Relaxed structures: F-43m CdS(110) on Pmc21 ScAlN2(010) [wurtzite (10-10)]

2 cells of CdS(110) on 3 of ScAlN2(010), with [001] along [10-1]; the film is strained by +3.1% and −1.8% in the plane and −0.7% along its normal. The learned potential PET-MAD placed the film on the substrate, for up to three pairs of terminations. DFT then relaxed up to 6 Å on each side of the interface, with the rest of the substrate held and the rest of the film rigid, and the same atoms of each slab alone.

The strained slab of F-43m CdS(110) alone (22 Cd and 22 S atoms), relaxed in r2SCAN+rVV10:
44
Lattice="3.3217 4.9339 0 -6.6435 4.9339 0 0 0 34.56" pbc="T T F"
S -1.934 3.721 6.88
S -5.256 6.187 6.88
Cd 0.424 3.413 7.525
Cd -2.9 5.879 7.527
Cd -2.713 2.55 8.956
Cd -6.036 5.017 8.956
S 1.401 5.06 9.115
S -1.919 7.527 9.115
S -1.922 3.81 11.081
S -5.243 6.276 11.082
Cd 0.617 3.763 11.168
Cd -2.705 6.23 11.168
Cd -2.688 2.575 13.165
Cd -6.01 5.042 13.165
S 1.419 5.078 13.164
S -1.903 7.545 13.164
S -1.903 3.845 15.221
Cd 0.633 3.808 15.222
S -5.225 6.312 15.221
Cd -2.688 6.275 15.222
Cd -2.688 2.575 17.279
Cd -6.01 5.042 17.279
S 1.419 5.078 17.279
S -1.903 7.545 17.279
S -1.903 3.845 19.336
Cd 0.633 3.808 19.337
S -5.225 6.312 19.336
Cd -2.688 6.275 19.337
Cd -2.688 2.575 21.394
Cd -6.01 5.042 21.394
S 1.419 5.078 21.394
S -1.903 7.545 21.394
Cd 0.615 3.764 23.389
Cd -2.706 6.231 23.389
S -1.923 3.807 23.48
S -5.245 6.274 23.48
S 1.406 5.058 25.444
S -1.916 7.525 25.444
Cd -2.71 2.547 25.606
Cd -6.032 5.014 25.606
Cd 0.423 3.415 27.033
Cd -2.898 5.881 27.033
S -1.935 3.722 27.68
S -5.257 6.189 27.68
